Relaxed structures from a DFT study of one He atom in amorphous SiO2 of ordinary density, built by bond switching

They can include metastable forms, forms that only their symmetry keeps from distorting, and reference structures, such as a clean host or a free molecule. Many lattices were held, and may come from another functional. Learned potentials proposed many of the starting structures, and made any amorphous part.

A cell of the film with one added He (1 He, 72 O and 36 Si atoms), relaxed in r2SCAN+rVV10:
109
Lattice="11.6134 0.1651 0.2211 0.1657 11.8812 -0.0289 0.2211 -0.0281 11.6669" pbc="T T T"
Si 5.827 10.812 0.442
O 10.502 6.242 0.706
Si 1.113 9.715 0.945
Si 11.543 2.884 1.032
O 11.673 8.656 1.048
Si 9.504 5.069 1.146
O 7.244 11.132 1.138
O 4.501 2.224 1.199
O 11.199 1.331 1.274
O 1.335 3.091 1.528
O 6.416 4.373 1.528
O 2.504 9.125 1.455
O 4.803 10.354 1.59
O 10.393 3.826 1.681
O 0.612 10.779 2.047
O 9.682 11.35 1.984
O 8.545 5.668 2.316
Si 8.15 11.667 2.344
Si 10.91 0.186 2.367
Si 3.766 9.414 2.397
O 7.814 1.391 2.566
O 4.341 7.926 2.686
Si 4.244 2.111 2.778
Si 7.152 5.004 2.83
O 3.368 0.775 3.042
Si 1.755 3.565 3.022
O 3.344 3.37 3.24
O 1.49 5.144 3.167
O 6.144 6.049 3.51
O 6.582 8.624 3.569
O 5.575 2.051 3.689
O 11.502 7.354 3.732
O 7.761 10.923 3.741
O 10.882 0.828 3.845
Si 7.181 2.207 3.822
O 7.529 3.783 3.823
Si 5.467 7.488 3.758
O 9.143 8.676 3.849
O 3.379 10.192 3.79
O 0.921 2.679 4.103
Si 1.024 6.256 4.225
Si 7.765 9.406 4.298
Si 3.208 11.731 4.302
Si 10.173 7.711 4.595
Si 0.344 1.268 4.672
O 2.227 7.192 4.755
O 1.546 0.19 4.86
O 7.841 1.558 5.138
O 9.511 6.285 5.091
O 4.814 7.528 5.232
O 4.072 0.261 5.507
O 0.343 5.471 5.481
Si 3.367 7.297 5.904
O 10.68 8.479 5.938
O 7.5 9.307 5.892
Si 10.416 5.519 6.228
O 11.173 1.663 6.284
He 1.754 3.411 6.518
O 10.005 4.011 6.505
O 3.379 5.851 6.644
Si 7.676 1.167 6.694
Si 4.832 0.383 6.923
O 3.098 8.538 6.934
O 6.094 1.427 6.989
O 8.123 11.498 7.051
Si 10.263 2.599 7.247
Si 7.122 10.222 7.174
O 5.596 10.782 7.161
O 8.783 1.996 7.528
Si 10.836 7.957 7.459
O 10.305 6.422 7.575
O 0.771 7.817 7.661
O 4.08 3.576 7.89
Si 3.839 5.166 8.024
O 3.816 0.923 8.057
Si 2.031 8.687 8.154
O 9.961 8.941 8.375
O 5.197 5.911 8.521
O 7.24 9.4 8.538
O 1.546 10.188 8.548
O 11.05 2.786 8.639
Si 3.593 2.336 8.824
O 2.022 2.557 9.042
O 2.707 5.437 9.17
Si 0.543 2.154 9.498
O 2.659 8.061 9.505
O 0.534 0.556 9.675
Si 0.796 10.859 9.84
Si 10.148 9.091 9.972
Si 5.648 6.199 10.053
O 6.785 7.323 10.066
Si 7.22 8.863 10.05
O 4.383 2.35 10.236
Si 2.8 6.637 10.266
O 10.887 10.491 10.251
O 11.087 7.845 10.409
O 6.308 4.87 10.642
O 8.706 9.031 10.678
O 4.301 6.587 10.902
O 6.186 9.635 10.999
O 11.835 3.081 11.108
O 1.578 10.444 11.196
O 5.398 0.208 11.324
O 6.822 2.476 11.339
O 1.589 6.483 11.322
Si 5.331 1.811 11.425
O 8.741 4.447 11.64
Si 7.167 4.025 11.691
Si 11.737 7.307 11.791

A cell of the film with one added He (1 He, 72 O and 36 Si atoms), relaxed in r2SCAN+rVV10:
109
Lattice="11.6134 0.1651 0.2211 0.1657 11.8812 -0.0289 0.2211 -0.0281 11.6669" pbc="T T T"
Si 5.834 10.802 0.408
O 10.503 6.224 0.649
Si 1.119 9.686 0.938
Si 11.579 2.864 1.015
Si 9.519 5.044 1.106
O 11.673 8.629 1.052
O 7.256 11.13 1.095
O 11.221 1.312 1.247
O 4.493 2.235 1.169
O 2.512 9.097 1.442
O 1.356 3.059 1.542
O 6.43 4.351 1.501
O 10.422 3.813 1.642
O 4.824 10.313 1.557
O 0.628 10.761 2.035
O 9.703 11.337 1.958
Si 10.931 0.174 2.347
O 8.564 5.642 2.281
Si 8.168 11.653 2.304
Si 3.783 9.386 2.372
O 7.84 1.376 2.529
Si 4.258 2.095 2.749
O 4.352 7.896 2.667
Si 7.17 4.981 2.801
O 3.385 0.754 3.005
Si 1.78 3.549 3.03
O 3.369 3.35 3.242
O 1.521 5.13 3.157
O 6.166 6.026 3.486
O 6.597 8.6 3.53
O 5.598 2.022 3.646
O 11.522 7.33 3.708
Si 5.485 7.464 3.732
O 7.775 10.9 3.696
O 10.909 0.833 3.82
Si 7.202 2.184 3.786
O 7.547 3.761 3.794
O 9.158 8.649 3.817
O 3.401 10.173 3.762
O 0.952 2.678 4.129
Si 1.047 6.243 4.21
Si 7.781 9.385 4.257
Si 3.227 11.713 4.269
Si 10.19 7.688 4.567
Si 0.367 1.256 4.663
O 2.246 7.187 4.734
O 1.566 0.172 4.832
O 7.859 1.529 5.1
O 9.536 6.258 5.064
O 4.837 7.51 5.209
O 4.093 0.244 5.47
O 0.369 5.457 5.469
O 7.51 9.293 5.849
Si 3.387 7.29 5.881
O 10.696 8.466 5.904
Si 10.44 5.504 6.212
O 11.192 1.638 6.276
O 10.041 3.996 6.507
O 3.391 5.847 6.627
Si 7.69 1.146 6.658
Si 4.847 0.367 6.888
O 3.118 8.533 6.907
O 6.108 1.41 6.951
O 8.136 11.478 7.02
Si 7.134 10.202 7.136
O 5.61 10.767 7.132
Si 10.276 2.573 7.236
Si 10.854 7.952 7.428
O 8.789 1.981 7.492
O 10.313 6.422 7.547
O 0.789 7.802 7.631
O 4.104 3.569 7.853
O 3.832 0.912 8.019
Si 3.858 5.158 8.001
Si 2.051 8.671 8.128
O 9.986 8.943 8.343
O 5.214 5.907 8.499
O 7.254 9.364 8.491
O 1.565 10.169 8.53
O 11.033 2.728 8.649
Si 3.596 2.328 8.775
O 2.018 2.563 8.939
O 2.732 5.416 9.156
Si 0.571 2.132 9.474
O 2.683 8.04 9.473
He 11.581 5.273 9.57
O 0.608 0.539 9.677
Si 0.822 10.839 9.824
Si 10.165 9.102 9.94
Si 5.664 6.19 10.034
Si 7.235 8.855 10.014
O 6.801 7.314 10.057
O 4.356 2.336 10.206
Si 2.818 6.623 10.246
O 10.897 10.508 10.213
O 11.113 7.867 10.389
O 6.323 4.859 10.616
O 8.72 9.035 10.64
O 0.294 2.894 10.871
O 4.318 6.575 10.887
O 6.201 9.645 10.946
O 1.583 10.397 11.181
O 5.375 0.201 11.313
O 6.809 2.458 11.301
O 1.601 6.481 11.299
Si 5.313 1.804 11.396
O 8.752 4.408 11.611
Si 7.174 4.001 11.661
Si 11.746 7.3 11.767

A cell of the film with one added He (1 He, 72 O and 36 Si atoms), relaxed in r2SCAN+rVV10:
109
Lattice="12.2998 -0.1893 0.2126 -0.1886 11.4573 0.0332 0.2144 0.0324 11.7593" pbc="T T T"
Si 1.787 5.144 0.373
O 5.409 11.36 0.369
O 2.461 6.6 0.568
O 6.719 9.048 0.632
O 8.171 -0.061 0.703
Si 9.783 -0.101 0.724
O 10.015 9.826 0.968
O 0.33 5.038 1.115
Si 6.119 7.597 1.07
Si 10.548 8.325 1.147
Si 6.619 10.608 1.103
O 2.797 4.097 1.153
O 4.614 7.793 1.612
Si 1.152 9.28 1.575
O 10.378 0.761 1.92
Si 3.165 7.172 1.919
O 11.994 8.394 1.87
O 9.568 7.518 2.132
O 1.213 10.802 2.146
O 7.015 7.001 2.275
O 2.213 8.382 2.414
O 6.272 10.661 2.678
O 11.311 3.01 2.783
Si 2.885 4.343 2.775
Si 12.263 4.298 2.819
O 3.287 5.92 2.969
Si 8.295 7.52 3.124
Si 10.948 1.497 3.212
O 1.371 4.079 3.306
Si 1.273 0.034 3.585
O 3.793 3.317 3.624
O 11.601 5.45 3.737
O 8.019 9.012 3.714
O 12.225 0.729 3.827
O 2.503 1.018 3.966
Si 6.863 10.094 4.069
O 9.776 1.498 4.296
O 8.554 6.538 4.364
O 1.014 10.244 4.637
Si 3.233 2.252 4.735
O 0.628 7.596 4.669
O 7.524 11.342 4.847
O 5.66 9.364 4.886
O 3.031 8.512 5.135
Si 8.531 1.206 5.247
Si 12.041 6.095 5.162
O 7.604 2.553 5.266
Si 1.433 8.84 5.304
O 4.502 1.694 5.593
O 2.21 3.017 5.736
O 0.606 5.21 5.802
Si 4.33 9.216 5.802
Si 9.098 6.302 5.865
O 10.697 6.532 5.953
He 10.354 9.768 6.147
O 8.824 4.747 6.221
O 3.784 10.682 6.18
Si 7.608 3.702 6.413
O 6.247 4.547 6.534
Si 1.137 3.894 6.562
Si 4.633 0.555 6.745
O 9.129 1.007 6.744
O 0.977 8.982 6.848
O 8.337 7.324 6.873
O 6.167 0.216 7.208
O 12.16 2.757 7.163
O 4.702 8.429 7.17
O 4.306 5.859 7.479
O 7.734 2.946 7.846
Si 5.378 4.736 7.885
O 7.682 9.673 7.937
O 3.748 0.97 8.033
O 1.82 4.353 7.965
Si 4.03 7.303 8.131
Si 8.752 1.731 8.152
O 4.674 3.356 8.247
Si 8.281 8.186 8.244
O 2.448 7.398 8.281
Si 1.279 8.489 8.345
Si 6.821 10.948 8.454
Si 11.63 2.237 8.605
O 11.959 0.666 8.8
O 10.047 2.414 8.806
O 9.744 8.119 8.909
O 8.042 0.59 9.05
Si 4.049 2.16 9.094
O 6.178 5.235 9.22
O 12.296 7.581 9.234
O 1.81 9.761 9.182
O 7.332 7.55 9.359
Si 1.61 3.799 9.47
O 4.727 7.387 9.595
O 5.766 10.571 9.627
O 2.667 2.61 9.782
O 12.392 3.057 9.785
Si 10.992 8.266 9.903
Si 6.144 6.679 9.967
O 11.287 9.834 9.965
Si 11.854 -0.104 10.216
O 5.125 1.605 10.169
O 1.856 4.946 10.561
Si 1.961 10.453 10.626
Si 5.14 0.054 10.651
O 0.994 0.13 10.753
O 3.42 11.067 10.782
O 10.663 0.513 11.124
O 10.781 7.693 11.414
O 6.325 6.611 11.568
O 1.763 9.341 11.772

A cell of the film with one added He (1 He, 72 O and 36 Si atoms), relaxed in r2SCAN+rVV10:
109
Lattice="12.2998 -0.1893 0.2126 -0.1886 11.4573 0.0332 0.2144 0.0324 11.7593" pbc="T T T"
Si 1.787 5.143 0.375
O 5.41 11.356 0.37
O 2.463 6.598 0.57
O 6.72 9.043 0.633
O 8.171 -0.065 0.704
Si 9.784 -0.103 0.727
O 10.017 9.824 0.974
O 0.33 5.038 1.117
Si 6.12 7.593 1.072
Si 6.62 10.603 1.104
O 2.796 4.096 1.154
Si 10.548 8.323 1.151
O 4.615 7.79 1.616
Si 1.153 9.276 1.579
O 10.377 0.761 1.921
Si 3.166 7.17 1.922
O 11.994 8.391 1.875
O 9.567 7.515 2.135
O 1.214 10.799 2.15
O 7.015 6.996 2.277
O 2.213 8.379 2.418
O 6.271 10.656 2.678
O 11.31 3.01 2.783
Si 2.884 4.34 2.776
Si 12.262 4.297 2.82
O 3.287 5.917 2.971
Si 8.295 7.515 3.127
Si 10.947 1.498 3.213
O 1.37 4.076 3.307
Si 1.272 0.032 3.587
O 3.792 3.314 3.625
O 11.6 5.449 3.739
O 8.016 9.007 3.719
O 12.225 0.73 3.827
O 2.503 1.015 3.969
Si 6.862 10.09 4.071
O 9.775 1.497 4.297
O 8.555 6.534 4.368
O 1.009 10.244 4.641
Si 3.233 2.249 4.737
O 0.626 7.594 4.671
O 7.523 11.339 4.846
O 5.657 9.362 4.888
O 3.027 8.511 5.138
Si 8.531 1.202 5.248
Si 12.041 6.092 5.165
O 7.604 2.549 5.27
Si 1.429 8.839 5.308
O 4.502 1.692 5.595
O 2.21 3.014 5.738
O 0.606 5.207 5.803
Si 4.328 9.215 5.804
Si 9.099 6.298 5.869
O 10.697 6.528 5.957
O 8.825 4.743 6.224
O 3.782 10.681 6.183
Si 7.609 3.697 6.417
O 6.248 4.542 6.538
Si 1.137 3.892 6.564
Si 4.632 0.553 6.747
O 9.129 0.999 6.744
O 8.337 7.318 6.878
O 0.974 8.979 6.852
O 6.166 0.213 7.21
O 12.16 2.754 7.166
O 4.7 8.428 7.171
O 4.307 5.857 7.481
O 7.736 2.939 7.849
Si 5.378 4.733 7.888
O 7.678 9.667 7.938
O 3.747 0.968 8.035
O 1.82 4.35 7.967
Si 4.03 7.301 8.133
Si 8.753 1.723 8.153
Si 8.281 8.182 8.247
O 4.673 3.354 8.251
O 2.448 7.395 8.282
Si 1.278 8.485 8.349
Si 6.819 10.943 8.455
Si 11.631 2.235 8.608
O 11.967 0.665 8.806
O 10.048 2.405 8.808
O 9.744 8.12 8.912
O 8.042 0.583 9.051
Si 4.047 2.157 9.097
O 6.177 5.232 9.224
O 12.296 7.577 9.238
O 1.81 9.756 9.187
O 7.334 7.546 9.364
Si 1.609 3.798 9.473
O 4.727 7.385 9.597
O 5.764 10.567 9.628
O 2.665 2.608 9.784
O 12.39 3.058 9.788
Si 10.992 8.264 9.907
Si 6.143 6.676 9.97
O 11.29 9.832 9.968
He 9.748 5.131 10.093
Si 11.857 -0.106 10.22
O 5.123 1.602 10.172
O 1.856 4.946 10.563
Si 1.961 10.449 10.63
Si 5.139 0.05 10.653
O 0.996 0.126 10.761
O 3.42 11.062 10.786
O 10.664 0.51 11.127
O 10.782 7.693 11.417
O 6.323 6.606 11.571
O 1.763 9.336 11.777

A cell of the film with one added He (1 He, 72 O and 36 Si atoms), relaxed in r2SCAN+rVV10:
109
Lattice="12.2998 -0.1893 0.2126 -0.1886 11.4573 0.0332 0.2144 0.0324 11.7593" pbc="T T T"
Si 1.778 5.144 0.376
O 5.412 11.36 0.365
O 2.457 6.598 0.569
O 6.717 9.043 0.628
O 8.173 -0.069 0.702
Si 9.786 -0.101 0.719
O 10.03 9.83 0.972
O 0.322 5.042 1.12
Si 6.118 7.592 1.068
Si 10.549 8.324 1.148
Si 6.619 10.604 1.1
O 2.788 4.096 1.153
O 4.612 7.789 1.61
Si 1.153 9.275 1.579
O 10.379 0.773 1.907
Si 3.164 7.169 1.92
O 11.997 8.384 1.87
O 9.565 7.522 2.133
O 1.21 10.796 2.153
O 7.014 6.997 2.274
O 2.213 8.378 2.419
O 6.268 10.657 2.673
O 11.304 3.015 2.79
Si 2.879 4.341 2.775
Si 12.257 4.302 2.824
O 3.288 5.916 2.969
Si 8.292 7.519 3.124
Si 10.942 1.499 3.208
O 1.366 4.083 3.31
Si 1.266 0.033 3.589
O 3.788 3.312 3.621
O 11.595 5.453 3.743
O 8.012 9.01 3.716
O 12.219 0.731 3.822
O 2.496 1.016 3.972
Si 6.855 10.091 4.067
O 9.766 1.487 4.287
O 8.553 6.538 4.364
O 1.001 10.247 4.646
Si 3.229 2.25 4.736
O 0.62 7.599 4.673
O 7.512 11.339 4.846
O 5.649 9.362 4.881
O 3.02 8.513 5.14
Si 8.525 1.201 5.244
Si 12.036 6.096 5.168
O 7.602 2.55 5.264
Si 1.423 8.842 5.311
O 4.499 1.692 5.593
O 2.21 3.02 5.738
O 0.603 5.212 5.806
Si 4.323 9.216 5.801
Si 9.095 6.301 5.866
O 10.693 6.532 5.96
O 8.822 4.745 6.218
O 3.779 10.682 6.183
Si 7.607 3.699 6.411
O 6.246 4.542 6.532
Si 1.135 3.896 6.564
Si 4.629 0.555 6.746
O 9.126 1 6.739
O 8.33 7.318 6.875
O 0.968 8.98 6.856
O 6.164 0.214 7.208
O 12.16 2.755 7.162
O 4.7 8.428 7.167
O 4.306 5.857 7.476
O 7.735 2.941 7.844
Si 5.377 4.734 7.883
O 7.678 9.668 7.938
O 3.744 0.97 8.034
O 1.817 4.353 7.968
Si 8.751 1.725 8.149
Si 4.03 7.301 8.129
O 4.672 3.355 8.246
Si 8.28 8.182 8.245
O 2.448 7.395 8.279
Si 1.278 8.484 8.351
Si 6.818 10.945 8.453
Si 11.63 2.233 8.603
O 11.965 0.662 8.797
O 10.047 2.406 8.802
O 9.746 8.116 8.904
O 8.04 0.586 9.047
Si 4.047 2.16 9.095
O 6.178 5.233 9.217
O 12.298 7.574 9.242
O 1.812 9.754 9.188
O 7.336 7.547 9.365
Si 1.607 3.798 9.473
O 4.729 7.385 9.592
O 5.762 10.569 9.625
O 2.667 2.612 9.785
O 12.389 3.052 9.786
Si 10.99 8.262 9.903
Si 6.145 6.676 9.966
O 11.289 9.83 9.961
Si 11.854 -0.108 10.212
O 5.124 1.606 10.168
Si 5.139 0.054 10.649
O 1.846 4.946 10.564
Si 1.961 10.451 10.63
O 0.992 0.126 10.755
O 3.418 11.069 10.784
O 10.659 0.509 11.115
O 10.774 7.694 11.414
He 9.744 4.35 11.487
O 6.322 6.605 11.568
O 1.767 9.341 11.778

A cell of the film with one added He (1 He, 72 O and 36 Si atoms), relaxed in r2SCAN+rVV10:
109
Lattice="12.2998 -0.1893 0.2126 -0.1886 11.4573 0.0332 0.2144 0.0324 11.7593" pbc="T T T"
Si 1.789 5.146 0.365
O 5.407 11.35 0.361
O 2.465 6.601 0.559
O 6.723 9.04 0.624
O 8.168 -0.065 0.696
Si 9.781 -0.104 0.72
O 10.015 9.823 0.966
O 2.8 4.099 1.143
O 0.333 5.041 1.107
Si 6.117 7.593 1.066
Si 10.543 8.32 1.141
Si 6.619 10.6 1.095
He 6.034 3.498 1.18
O 4.613 7.797 1.61
Si 1.147 9.276 1.569
O 10.372 0.758 1.917
Si 3.164 7.173 1.913
O 11.991 8.385 1.861
O 9.563 7.514 2.127
O 1.204 10.798 2.142
O 7.011 6.994 2.273
O 2.209 8.381 2.409
O 6.27 10.65 2.669
O 11.314 3.008 2.767
Si 2.886 4.342 2.766
Si 12.264 4.297 2.809
O 3.287 5.919 2.961
Si 8.292 7.513 3.121
Si 10.945 1.499 3.205
O 1.372 4.077 3.297
Si 1.268 0.032 3.579
O 3.794 3.315 3.615
O 11.6 5.445 3.73
O 8.015 9.003 3.716
O 12.22 0.729 3.823
O 2.5 1.017 3.956
Si 6.861 10.089 4.063
O 9.771 1.51 4.287
O 8.554 6.529 4.36
O 1.011 10.245 4.635
Si 3.232 2.25 4.725
O 0.622 7.595 4.66
O 7.525 11.34 4.834
O 5.656 9.364 4.882
O 3.027 8.509 5.128
Si 8.528 1.205 5.237
Si 12.04 6.091 5.155
O 7.595 2.546 5.262
Si 1.429 8.837 5.298
O 4.501 1.691 5.583
O 2.21 3.014 5.728
O 0.608 5.208 5.794
Si 4.325 9.216 5.795
Si 9.097 6.291 5.861
O 10.696 6.523 5.949
O 8.824 4.735 6.214
O 3.778 10.682 6.172
Si 7.605 3.695 6.41
O 6.247 4.544 6.533
Si 1.137 3.892 6.555
Si 4.63 0.554 6.737
O 9.13 1.001 6.732
O 0.975 8.974 6.843
O 8.335 7.308 6.873
O 6.164 0.212 7.2
O 12.161 2.754 7.158
O 4.697 8.431 7.164
O 4.306 5.86 7.476
O 7.732 2.935 7.841
Si 5.376 4.735 7.883
O 7.669 9.66 7.925
O 3.745 0.97 8.024
O 1.821 4.35 7.958
Si 8.753 1.721 8.143
Si 4.03 7.304 8.127
O 4.672 3.355 8.244
Si 8.28 8.178 8.239
O 2.449 7.398 8.284
Si 1.277 8.486 8.342
Si 6.817 10.94 8.444
Si 11.63 2.236 8.601
O 11.963 0.665 8.799
O 10.047 2.407 8.799
O 9.746 8.127 8.897
O 8.045 0.576 9.038
Si 4.047 2.157 9.089
O 6.174 5.232 9.219
O 12.293 7.579 9.23
O 1.802 9.761 9.178
O 7.342 7.541 9.364
Si 1.61 3.798 9.464
O 4.732 7.39 9.588
O 5.764 10.566 9.619
O 2.665 2.607 9.777
O 12.39 3.059 9.78
Si 10.989 8.265 9.898
Si 6.145 6.676 9.965
O 11.288 9.833 9.967
Si 11.854 -0.105 10.215
O 5.124 1.6 10.162
Si 5.138 0.048 10.643
O 1.858 4.947 10.552
Si 1.958 10.452 10.622
O 0.993 0.13 10.755
O 3.418 11.064 10.773
O 10.661 0.512 11.121
O 10.772 7.69 11.407
O 6.317 6.605 11.567
O 1.761 9.339 11.768

A cell of the film with one added He (1 He, 72 O and 36 Si atoms), relaxed in r2SCAN+rVV10:
109
Lattice="12.2998 -0.1893 0.2126 -0.1886 11.4573 0.0332 0.2144 0.0324 11.7593" pbc="T T T"
Si 1.774 5.155 0.376
O 5.401 11.359 0.36
O 2.445 6.612 0.573
O 6.709 9.047 0.628
O 8.166 -0.067 0.686
Si 9.779 -0.086 0.708
He 0.903 2.034 0.804
O 10.036 9.851 0.978
O 0.316 5.043 1.115
Si 6.104 7.598 1.063
Si 10.541 8.339 1.146
Si 6.612 10.609 1.094
O 2.791 4.116 1.155
O 4.602 7.799 1.616
Si 1.14 9.284 1.577
O 10.362 0.809 1.886
Si 3.152 7.182 1.925
O 11.987 8.388 1.872
O 9.55 7.537 2.124
O 1.196 10.808 2.144
O 7.004 6.994 2.262
O 2.204 8.395 2.421
O 6.265 10.67 2.668
O 11.277 3.039 2.804
Si 12.246 4.313 2.822
Si 2.87 4.355 2.778
O 3.269 5.932 2.977
Si 8.278 7.521 3.116
Si 10.922 1.516 3.2
O 1.354 4.084 3.303
Si 1.251 0.049 3.578
O 3.779 3.328 3.627
O 11.592 5.472 3.735
O 7.991 9.008 3.714
O 12.203 0.745 3.804
O 2.481 1.033 3.962
Si 6.839 10.095 4.064
O 9.748 1.481 4.279
O 8.546 6.539 4.354
O 0.985 10.268 4.64
Si 3.214 2.262 4.735
O 0.597 7.621 4.668
O 5.627 9.369 4.872
O 7.498 11.336 4.852
O 2.998 8.527 5.135
Si 8.511 1.201 5.242
Si 12.025 6.112 5.164
O 7.587 2.549 5.261
Si 1.402 8.862 5.306
O 4.481 1.699 5.592
O 2.193 3.029 5.737
O 0.599 5.231 5.8
Si 4.304 9.222 5.796
Si 9.08 6.303 5.858
O 10.678 6.535 5.958
O 8.807 4.747 6.209
O 3.764 10.688 6.183
Si 7.593 3.7 6.405
O 6.231 4.542 6.526
Si 1.123 3.912 6.561
Si 4.614 0.562 6.745
O 9.117 1.007 6.737
O 0.943 9.001 6.85
O 8.311 7.321 6.866
O 6.149 0.224 7.206
O 12.141 2.78 7.16
O 4.681 8.427 7.158
O 4.289 5.854 7.461
O 7.723 2.946 7.84
Si 5.361 4.735 7.876
O 7.667 9.677 7.926
O 3.727 0.973 8.033
O 1.806 4.362 7.967
Si 8.74 1.732 8.146
Si 4.003 7.297 8.111
O 4.659 3.355 8.244
O 2.418 7.383 8.241
Si 8.255 8.186 8.236
Si 1.257 8.481 8.336
Si 6.806 10.951 8.447
Si 11.617 2.249 8.6
O 11.956 0.678 8.782
O 10.034 2.415 8.803
O 9.714 8.102 8.908
O 8.028 0.591 9.043
Si 4.031 2.163 9.094
O 6.156 5.24 9.211
O 12.274 7.575 9.228
O 1.813 9.734 9.184
O 7.292 7.564 9.346
Si 1.595 3.808 9.472
O 4.688 7.38 9.582
O 5.752 10.572 9.62
O 2.652 2.618 9.784
O 12.377 3.065 9.784
Si 10.969 8.267 9.891
O 11.262 9.837 9.919
Si 6.11 6.685 9.956
Si 11.841 -0.107 10.188
O 5.108 1.606 10.167
Si 5.126 0.053 10.645
O 1.842 4.955 10.564
Si 1.952 10.441 10.62
O 0.978 0.111 10.73
O 3.406 11.065 10.78
O 10.652 0.512 11.098
O 10.766 7.715 11.41
O 6.294 6.618 11.557
O 1.752 9.34 11.776

A cell of the film with one added He (1 He, 72 O and 36 Si atoms), relaxed in r2SCAN+rVV10:
109
Lattice="12.2998 -0.1893 0.2126 -0.1886 11.4573 0.0332 0.2144 0.0324 11.7593" pbc="T T T"
Si 1.803 5.133 0.376
O 5.422 11.347 0.373
O 2.481 6.588 0.57
O 6.735 9.035 0.634
O 8.183 -0.072 0.701
Si 9.796 -0.11 0.73
O 10.029 9.817 0.976
O 0.346 5.029 1.118
Si 6.135 7.585 1.074
Si 6.634 10.596 1.105
O 2.812 4.086 1.156
Si 10.562 8.315 1.152
O 4.63 7.782 1.619
Si 1.169 9.268 1.577
O 10.381 0.752 1.931
Si 3.181 7.16 1.923
O 12.01 8.384 1.872
O 9.584 7.508 2.139
O 1.231 10.79 2.149
O 7.031 6.989 2.279
O 2.227 8.369 2.417
Si -0.022 4.477 2.608
O 6.289 10.649 2.679
O 11.327 3 2.785
Si 2.899 4.331 2.778
O 3.303 5.907 2.972
Si 8.31 7.508 3.13
Si 10.962 1.489 3.218
O 1.385 4.069 3.309
Si 1.289 0.022 3.587
O 3.808 3.305 3.627
O 11.615 5.44 3.739
O 8.033 9 3.721
O 12.242 0.719 3.826
O 2.52 1.005 3.97
Si 6.879 10.084 4.072
O 9.796 1.495 4.308
O 8.569 6.526 4.37
O 1.026 10.233 4.64
Si 3.247 2.239 4.738
O 0.643 7.584 4.671
O 7.543 11.333 4.847
O 5.673 9.357 4.89
O 3.045 8.503 5.138
Si 12.056 6.083 5.165
Si 8.548 1.196 5.252
O 7.619 2.541 5.272
Si 1.446 8.829 5.307
O 4.518 1.684 5.597
O 2.223 3.003 5.739
O 0.62 5.197 5.804
Si 4.344 9.208 5.804
Si 9.114 6.29 5.87
O 10.713 6.52 5.957
O 8.84 4.734 6.226
O 3.797 10.673 6.184
Si 7.624 3.69 6.419
O 6.263 4.536 6.54
Si 1.15 3.882 6.565
Si 4.648 0.546 6.749
O 9.143 0.991 6.749
O 8.353 7.309 6.881
O 0.99 8.969 6.851
O 6.182 0.205 7.211
O 12.173 2.745 7.168
O 4.718 8.42 7.171
O 4.322 5.851 7.485
O 7.751 2.932 7.852
Si 5.393 4.727 7.891
O 7.693 9.659 7.941
O 3.763 0.961 8.037
O 1.834 4.342 7.967
Si 4.047 7.296 8.135
Si 8.767 1.716 8.157
Si 8.299 8.175 8.249
O 4.689 3.347 8.254
O 2.466 7.393 8.288
Si 1.295 8.481 8.35
Si 6.834 10.935 8.458
Si 11.644 2.227 8.611
O 11.977 0.657 8.81
O 10.061 2.401 8.812
O 9.763 8.115 8.91
O 8.056 0.576 9.055
Si 4.063 2.15 9.099
O 6.194 5.226 9.225
O 12.313 7.574 9.241
O 1.822 9.756 9.185
O 7.355 7.537 9.369
Si 1.625 3.789 9.473
O 4.747 7.381 9.598
O 5.78 10.56 9.631
O 2.68 2.599 9.785
O 12.405 3.051 9.789
Si 11.007 8.258 9.91
Si 6.162 6.67 9.972
O 11.302 9.826 9.977
Si 11.87 -0.112 10.227
O 5.139 1.595 10.173
O 1.872 4.936 10.563
Si 1.976 10.444 10.63
Si 5.154 0.043 10.654
O 1.01 0.121 10.764
O 3.434 11.057 10.785
O 10.681 0.508 11.135
O 10.793 7.683 11.418
O 6.339 6.598 11.574
He 9.894 3.592 11.69
O 1.78 9.329 11.775
